Relaxed surfaces of Al5SeS2As3 (Pmc21)

Miller indices refer to the conventional cell with roughly a = 11.7 Å, b = 6.8 Å, c = 6.4 Å. A slab's termination, or an adsorbate's site, needn't be the most stable one. Unless it was free, the lattice is the bulk crystal's, which may come from another functional.

A (110) slab (20 Al, 12 As, 8 S and 4 Se atoms), relaxed in r2SCAN+rVV10 with the first 14 atoms held:
44
Lattice="6.383 0 0 0 13.5333 0 0 0 23.8973" pbc="T T F"
Al 3.06 10.757 10.846
Al 0.009 6.171 10.922
S 0.74 10.681 10.928
Se 3.92 12.909 10.873
As 0.751 3.843 11.028
As 3.958 6.199 10.971
Al 3.19 3.889 11.061
Al 6.382 9.644 12.836
As 0.766 7.334 12.926
As 3.942 9.69 12.869
Se 0.728 0.624 13.024
S 3.932 2.852 12.969
Al 3.2 7.363 12.976
Al 6.251 2.777 13.051
As 0.688 3.755 6.787
As 3.86 6.384 6.787
S 3.859 13.219 7.047
Se 0.601 10.925 7.296
Al 6.093 5.84 7.398
Al 2.9 4.3 7.501
Al 5.722 12.712 8.025
Al 3.006 0.429 8.943
Al 6.375 2.803 8.927
Al 3.233 7.349 8.937
As 0.772 7.385 8.933
S 0.702 0.635 9.099
As 3.915 2.734 9.06
S 3.913 9.551 9.073
Al 6.231 9.634 9.066
Al 3.039 3.9 14.831
S 0.722 3.982 14.824
As 0.724 10.799 14.837
S 3.893 12.899 14.798
As 3.963 6.148 14.964
Al 0.042 6.184 14.96
Al 3.184 10.731 14.97
Al 6.197 13.104 14.955
Al 2.53 0.821 15.872
Al 6.091 9.233 16.397
Al 2.901 7.694 16.499
Se 3.792 2.609 16.602
S 0.668 0.314 16.851
As 0.668 7.149 17.11
As 3.88 9.778 17.111

A (010) slab (20 Al, 12 As, 8 S and 4 Se atoms), relaxed in r2SCAN+rVV10:
44
Lattice="6.383 0 0 0 11.7041 0 0 0 25.2423" pbc="T T F"
As 0.671 3.812 6.67
As 0.671 7.892 6.67
Se 0.634 0 7.042
Al 2.851 3.842 7.515
Al 2.851 7.862 7.515
Al 0.152 5.852 7.923
Al 6.341 1.963 8.104
As 4.052 5.852 8.072
Al 6.341 9.742 8.104
S 3.948 1.985 8.166
S 3.948 9.719 8.166
Al 3.09 1.831 10.311
S 0.774 1.955 10.29
As 0.807 5.852 10.312
S 0.774 9.75 10.29
Al 3.09 9.873 10.311
Al 3.244 5.852 10.434
Se 3.958 0 11.426
Al 0.058 3.818 11.419
Al 0.058 7.886 11.419
As 3.996 3.783 11.498
As 3.996 7.921 11.498
As 0.804 3.783 13.744
As 0.804 7.921 13.744
Se 0.767 0 13.816
Al 3.25 3.818 13.824
Al 3.25 7.886 13.824
Al 0.053 5.852 14.808
Al 6.282 1.831 14.931
As 3.999 5.852 14.931
Al 6.282 9.873 14.931
S 3.966 1.955 14.952
S 3.966 9.75 14.952
S 0.757 1.985 17.077
Al 3.15 1.963 17.139
S 0.757 9.719 17.077
Al 3.15 9.742 17.139
As 0.861 5.852 17.17
Al 3.343 5.852 17.319
Al 6.043 3.842 17.727
Al 6.043 7.862 17.727
Se 3.826 0 18.2
As 3.862 3.812 18.572
As 3.862 7.892 18.572

A (210) slab (30 Al, 18 As, 12 S and 6 Se atoms), relaxed in r2SCAN+rVV10:
66
Lattice="6.383 0 0 0 17.9343 0 0 0 27.163" pbc="T T F"
S 3.934 16.1 6.527
As 3.835 1.811 7.47
Se 0.555 13.979 7.823
Al 5.528 15.845 7.998
Al 3.069 17.491 7.988
S 0.752 17.575 8.029
As 3.843 5.591 8.112
Al 6.032 1.549 8.21
As 3.896 9.453 8.754
Al 6.035 5.42 8.884
Al 3.322 3.447 9.167
As 0.831 3.364 9.276
Al 6.078 9.302 9.58
Al 3.353 7.29 9.776
As 0.869 7.229 9.929
S 3.997 13.092 9.944
Al 6.317 13.282 9.915
Se 4.204 16.711 10.059
Al 3.307 10.981 10.529
As 0.853 11.129 10.623
Al 3.158 14.846 11.118
S 0.855 14.9 11.328
S 3.993 3.04 11.386
Al 6.307 2.985 11.543
As 4.012 6.763 12.128
Se 0.775 0.908 12.152
Al 0.071 6.712 12.214
As 4.037 10.635 12.835
S 0.818 4.649 12.877
Al 3.152 4.59 12.855
Al 0.089 10.625 12.906
As 4.04 14.643 13.402
Al 0.106 14.596 13.475
Al 3.297 8.486 13.688
As 0.848 8.439 13.761
S 4.009 0.499 14.286
Al 6.343 0.558 14.308
As 0.846 12.447 14.328
Al 3.28 12.457 14.257
Al 3.263 16.37 14.949
Se 3.967 4.24 15.011
As 0.82 16.319 15.035
Al 3.115 2.163 15.62
S 0.801 2.108 15.777
S 4.046 8.182 15.835
Al 6.349 8.236 16.045
As 4.045 11.953 16.54
Al 0.115 12.102 16.634
Se 1.012 6.371 17.104
Al 3.126 9.8 17.248
S 0.805 9.99 17.219
As 4.06 15.853 17.234
Al 0.162 15.792 17.387
Al 2.886 13.78 17.583
As 4.023 1.784 17.887
Al 0.131 1.701 17.996
Al 2.843 17.662 18.278
As 0.705 13.629 18.409
Al 2.841 3.599 18.953
S 3.943 5.507 19.134
As 0.652 17.491 19.051
Al 6.261 5.591 19.175
Al 2.336 7.237 19.165
Se 3.747 9.103 19.34
As 0.644 3.337 19.693
S 0.743 6.982 20.636
